Relaxed surfaces of CsRb5BaZr4Bi4O18 (P2/m)

Miller indices refer to the conventional cell with roughly a = 10.4 Å, b = 6.0 Å, c = 10.1 Å, beta = 110.4°. A slab's termination, or an adsorbate's site, needn't be the most stable one. Unless it was free, the lattice is the bulk crystal's, which may come from another functional.

A (212) slab (4 Ba, 16 Bi, 4 Cs, 72 O, 20 Rb and 16 Zr atoms), relaxed in r2SCAN with the first 48 atoms held:
132
Lattice="15.9124 0 0 6.8224 14.4584 0 0 0 26.9765" pbc="T T F"
Zr 8.865 8.365 11.5
Cs 4.367 2.911 11.55
O 7.778 10.14 11.55
Ba 15.734 10.14 11.55
Zr 6.692 11.915 11.601
Bi 13.517 1.159 11.71
Rb 18.119 6.45 11.662
O 10.222 6.492 11.81
O 18.334 9.47 12.04
O 8.274 13.042 12.118
O 7.217 2.159 12.172
O 15.165 2.238 12.243
O 4.988 5.795 12.316
O 10.729 9.297 12.458
Rb 7.7 5.093 12.801
O 11.076 12.339 12.76
Zr 9.969 14.157 12.821
O 2.071 1.467 12.884
Zr 16.908 3.235 12.946
Bi 14.678 6.715 12.873
Rb 5.482 8.696 12.884
Bi 12.199 10.677 12.895
O 15.801 5.053 13.008
Rb 19.177 12.3 12.966
O 16.148 8.095 13.31
O 4.889 0.696 13.524
O 5.977 11.597 13.452
O 12.837 0.775 13.595
O 2.691 4.351 13.65
O 8.543 7.923 13.727
O 16.655 10.9 13.958
Bi 6.538 1.775 14.058
Rb 8.758 10.943 14.106
Cs 15.687 0.024 14.217
Zr 4.273 5.478 14.167
Ba 11.142 7.253 14.217
O 19.099 7.253 14.217
Rb 13.527 3.563 14.329
Zr 18.012 9.028 14.268
Bi 15.747 12.731 14.377
O 5.63 3.605 14.477
O 13.742 6.583 14.707
O 19.594 10.155 14.785
O 9.448 13.731 14.839
O 17.395 13.81 14.91
O 16.308 2.908 14.983
O 6.137 6.41 15.125
O 6.484 9.453 15.427
O 14.511 10.395 7.908
Bi 15.931 8.883 8.155
Rb 11.178 2.628 8.287
O 6.198 6.779 8.305
Cs 8.966 6.133 8.403
O 12.252 13.145 8.477
O 3.215 1.877 8.61
Rb 6.951 9.385 8.797
Ba 20.631 13.085 8.85
Bi 2.324 3.834 8.944
Zr 13.745 11.888 8.997
Zr 4.6 0.493 9.103
O 17.502 10.026 9.148
O 18.332 14.187 9.08
O 8.945 1.327 9.224
O 11.696 5.125 9.403
O 3.89 4.957 9.514
O 6.897 12.251 9.542
O 6.167 1.412 9.642
O 9.565 8.686 9.742
Rb 12.202 8.008 9.793
O 15.347 12.722 9.813
O 15.244 8.235 9.908
O 6.844 4.358 9.959
Zr 5.688 6.136 9.961
Rb 9.863 11.517 10.048
O 4.149 7.763 10.176
Bi 19.216 9.538 10.235
O 20.669 10.945 10.225
Rb 0.971 0.689 10.271
Zr 7.747 2.68 10.304
Bi 16.726 14.318 10.283
O 13.11 11.006 10.589
O 9.521 3.573 10.791
O 10.635 14.394 10.794
O 17.487 3.554 10.877
O 7.265 7.221 10.947
Bi 11.186 4.721 11.289
O 21.207 13.767 11.27
Rb 13.301 13.819 11.667
O 11.767 10.17 15.062
Rb 14.47 9.274 15.355
Bi 10.127 3.921 15.465
Rb 16.848 5.729 15.527
Rb 3.193 2.176 15.553
Bi 7.615 7.787 15.564
Zr 5.383 11.262 15.626
O 20.209 13.059 15.599
Zr 12.381 0.346 15.767
O 11.247 2.324 15.926
O 11.485 5.441 16.092
O 17.217 8.737 16.159
O 15.14 12.026 16.276
O 7.155 12.346 16.289
O 14.085 1.436 16.481
O 3.834 5.062 16.678
Zr 15.747 2.529 16.774
Bi 11.38 11.237 16.787
Bi 8.747 13.478 16.784
Ba 6.333 4.07 16.869
Rb 4.285 8.189 16.939
O 14.434 4.167 16.967
Zr 13.425 5.82 17.034
O 6.206 1.352 17.105
O 8.886 3.968 17.098
O 0.967 0.824 17.162
Rb 9.171 0.795 17.392
O 14.85 7.328 17.366
O 20.763 10.849 17.42
Cs 18.168 11.698 17.36
O 11.801 0.071 17.591
O 17.181 3.765 17.746
O 12.992 10.379 17.83
Zr 16.449 8.231 17.89
Zr 14.597 11.464 18.062
Bi 12.374 14.175 18.116
Rb 21.257 13.492 18.271
Rb 12.405 2.702 18.45
Bi 2.762 4.931 18.448
O 17.788 6.87 18.461
Rb 10.064 6.069 18.572
O 12.59 5.698 18.692
O 15.895 10.053 18.652
O 14.18 13.258 18.848

A (021) slab (4 Ba, 16 Bi, 4 Cs, 72 O, 20 Rb and 16 Zr atoms), relaxed in r2SCAN with the first 48 atoms held:
132
Lattice="10.4619 0 0 -3.2784 20.3272 0 0 0 27.9232" pbc="T T F"
O 7.92 10.698 11.847
O 2.642 11.011 11.848
Rb 3.482 5.746 11.883
O 7.124 15.927 11.877
Rb 1.895 15.981 11.86
O 4.328 0.577 11.985
Zr 6.975 4.679 12.215
Zr 5.334 14.826 12.22
Cs 0 3.595 12.553
O 5.231 3.595 12.553
Rb -1.639 13.758 12.553
O 3.592 13.758 12.553
Zr 3.487 2.51 12.89
Zr 1.85 12.691 12.885
O 6.134 6.612 13.12
Rb 6.98 1.443 13.223
Rb 5.289 11.535 13.245
O 0.059 11.59 13.228
O 0.95 6.355 13.298
O 4.542 16.506 13.258
O -0.736 16.818 13.258
O 1.784 0.986 13.365
Bi 10.308 0.251 13.594
Bi -1.505 10.384 13.604
O 2.645 3.936 14.03
O 7.817 4.153 13.962
O 6.236 14.099 14.029
O 0.947 14.316 13.961
Ba 0.157 19.289 13.995
Bi 5.097 7.868 14.387
Bi 3.746 18.001 14.397
O 1.808 17.265 14.626
O 4.328 1.433 14.733
O 9.512 1.746 14.733
Rb 8.765 6.716 14.746
O 2.642 11.897 14.693
O 3.532 6.662 14.763
Rb 7.074 16.808 14.768
O 7.92 11.64 14.871
Zr 1.742 5.561 15.106
Zr 0.105 15.741 15.1
O 0 4.493 15.438
Rb 5.231 4.493 15.438
O -1.639 14.657 15.438
Cs 3.592 14.657 15.438
Zr 8.72 3.426 15.771
Zr 7.078 13.572 15.776
O -0.736 17.674 16.006
Ba 1.358 17.153 8.001
O 2.437 2.473 8.219
O 0.935 14.68 8.186
O 6.078 12.4 8.375
Rb 1.481 0.062 8.511
Bi 3.914 6.857 8.551
Rb 6.74 14.891 8.736
Rb 8.569 4.882 8.904
O 2.948 5.129 9.027
O 3.378 17.931 9.059
O 7.923 10.019 9.189
O 0.635 19.263 9.236
Cs 3.517 12.8 9.292
O -0.309 2.483 9.378
Rb 5.004 2.982 9.388
Zr 1.642 3.578 9.467
O 6.006 19.736 9.472
O -1.681 12.956 9.57
Zr -0.153 14.159 9.67
O 5.497 6.411 9.775
O 2.783 8.249 9.778
Zr 7.014 11.655 9.814
O 6.727 0.835 9.895
Zr 8.747 1.237 10.076
Rb -0.007 10.595 10.07
O 0.465 5.332 10.245
O -0.704 16.036 10.229
O 4.761 15.871 10.437
Bi 4.845 17.971 10.444
O 5.263 10.238 10.541
Bi 2.072 19.709 10.604
Ba 7.082 8.309 10.662
O 7.69 3.346 10.979
O 0.988 13.437 11.122
O 2.598 3.041 11.186
O 6.133 13.308 11.221
Bi 0.032 6.892 11.447
Bi 3.668 9.294 11.393
Bi -1.825 17.221 11.518
O 8.539 6.148 11.694
O 9.298 0.869 11.953
Bi 0.925 9.077 15.913
Rb 0.033 12.395 15.973
Rb 1.63 2.18 16.065
O 6.973 2.112 16.198
O 6.033 7.666 16.184
O 4.66 17.435 16.18
O -1.011 8.939 16.352
Bi 3.651 11.184 16.354
O 5.583 12.023 16.407
Bi 5.268 1.057 16.528
O 1.251 7.13 16.46
O 7.758 4.9 16.826
O 2.789 4.794 16.851
O 0.965 15.031 16.859
Ba 7.358 9.661 17.225
O 6.329 14.738 17.194
Rb 5.487 20.279 17.442
O 9.674 2.628 17.578
O 3.009 12.701 17.641
Rb 3.82 7.407 17.732
O 4.063 2.271 17.768
O 1.299 10.214 17.779
Bi -1.395 18.423 17.834
O 7.253 17.335 17.885
Zr 5.298 16.748 17.961
Zr 2.096 14.294 18.286
O -1.556 11.688 18.418
Zr 3.392 3.999 18.452
Zr 7.108 5.541 18.561
Rb -1.526 14.966 18.578
O 7.43 7.376 18.807
O 3.679 15.41 18.75
O 5.066 5.061 18.858
Cs -0.08 7.089 19.011
O 4.707 18.147 19.044
Rb 5.456 13.06 19.066
O -0.284 17.341 19.086
Bi 0.177 11.244 19.329
O 1.577 3.959 19.39
Bi -0.416 3.157 19.508
O 0.85 13.282 19.471
O 8.673 4.727 19.622
Rb 2.236 17.777 19.953

A (100) slab (4 Ba, 16 Bi, 4 Cs, 72 O, 20 Rb and 16 Zr atoms), relaxed in r2SCAN with the first 78 atoms held:
132
Lattice="10.3473 0 0 0 12.0888 0 0 0 36.0028" pbc="T T F"
O 9.309 1.532 13.043
O 9.309 4.512 13.043
O 9.309 7.576 13.043
O 9.309 10.557 13.043
Cs 6.716 0 13.096
O 4.122 1.532 13.149
O 6.716 3.022 13.096
O 4.122 4.512 13.149
Cs 6.716 6.044 13.096
O 4.122 7.576 13.149
O 6.716 9.067 13.096
O 4.122 10.557 13.149
Bi 10.054 0 14.167
Bi 10.054 6.044 14.167
Zr 5.062 3.022 14.341
Zr 5.062 9.067 14.341
Rb 8.31 3.022 15.496
Rb 8.31 9.067 15.496
Rb 3.394 0 15.579
O 5.904 1.512 15.615
O 3.359 3.022 15.62
O 5.904 4.533 15.615
Rb 3.394 6.044 15.579
O 5.904 7.556 15.615
O 3.359 9.067 15.62
O 5.904 10.577 15.615
O 8.658 0 15.717
O 8.658 6.044 15.717
Bi 1.632 3.022 16.649
Bi 1.632 9.067 16.649
Zr 6.571 0 16.76
Zr 6.571 6.044 16.76
O 2.043 1.439 17.907
O 2.043 4.606 17.907
O 2.043 7.483 17.907
O 2.043 10.65 17.907
O 4.9 0 18.001
Ba 10.074 0 18.001
Rb 4.9 3.022 18.001
O 4.9 6.044 18.001
Ba 10.074 6.044 18.001
Rb 4.9 9.067 18.001
O 7.757 1.439 18.096
O 7.757 4.606 18.096
O 7.757 7.483 18.096
O 7.757 10.65 18.096
Zr 3.229 0 19.243
Zr 3.229 6.044 19.243
Bi 8.168 3.022 19.354
Bi 8.168 9.067 19.354
O 1.141 0 20.286
O 1.141 6.044 20.286
Rb 6.406 0 20.424
O 3.895 1.512 20.388
O 6.441 3.022 20.383
O 3.895 4.533 20.388
Rb 6.406 6.044 20.424
O 3.895 7.556 20.388
O 6.441 9.067 20.383
O 3.895 10.577 20.388
Rb 1.49 3.022 20.507
Rb 1.49 9.067 20.507
Zr 4.738 3.022 21.661
Zr 4.738 9.067 21.661
Bi 10.093 0 21.836
Bi 10.093 6.044 21.836
Cs 3.084 0 22.907
O 5.678 1.532 22.854
O 3.084 3.022 22.907
O 5.678 4.512 22.854
Cs 3.084 6.044 22.907
O 5.678 7.576 22.854
O 3.084 9.067 22.907
O 5.678 10.557 22.854
O 0.491 1.532 22.96
O 0.491 4.512 22.96
O 0.491 7.576 22.96
O 0.491 10.557 22.96
O 0.228 7.637 8.072
Rb 8.573 9.405 8.104
O 5.935 11.979 8.07
Ba 3.293 0.116 8.361
O 1.769 10.392 8.735
Rb 0.176 4.99 8.85
Bi 1.325 8.518 9.512
Zr 6.665 6.074 9.821
Zr 6.513 12.074 9.878
O 2.328 1.49 10.293
Rb 10.137 12.058 10.335
O 7.482 7.645 10.425
O 7.444 1.619 10.54
O 2.334 4.465 10.471
O 7.539 4.542 10.47
O 4.865 6.098 10.477
O 10.002 9.211 10.546
O 7.514 10.498 10.499
O 10.027 2.93 10.59
O 4.641 11.954 10.611
Rb 4.884 3.044 10.726
Rb 4.886 9.066 10.871
Bi 1.509 2.941 11.566
Zr 8.378 2.994 11.827
Zr 8.477 9.081 11.878
Bi 3.225 6.012 12.011
Bi 3.164 -0.001 12.14
Bi 6.636 6.044 23.863
Bi 6.575 12.057 23.991
Zr 1.323 3.036 24.125
Zr 1.422 9.038 24.176
Bi 8.291 8.985 24.437
Rb 4.914 3.021 25.132
Rb 4.916 9.088 25.277
O 5.159 5.91 25.391
O 10.12 8.974 25.413
O 4.935 0.053 25.526
O 10.145 3.167 25.457
O 2.286 4.453 25.504
O 2.355 7.663 25.463
O 7.466 10.509 25.532
O 2.261 10.587 25.533
O 2.318 1.6 25.578
Rb 10.01 6.014 25.667
O 7.471 7.534 25.709
Zr 3.286 6.03 26.125
Zr 3.134 0.029 26.182
Bi 8.475 2.474 26.491
Rb 9.624 11.035 27.153
O 8.031 4.348 27.268
Ba 6.507 6.161 27.642
O 9.572 1.593 27.931
Rb 1.227 3.36 27.899
O 3.865 5.934 27.933
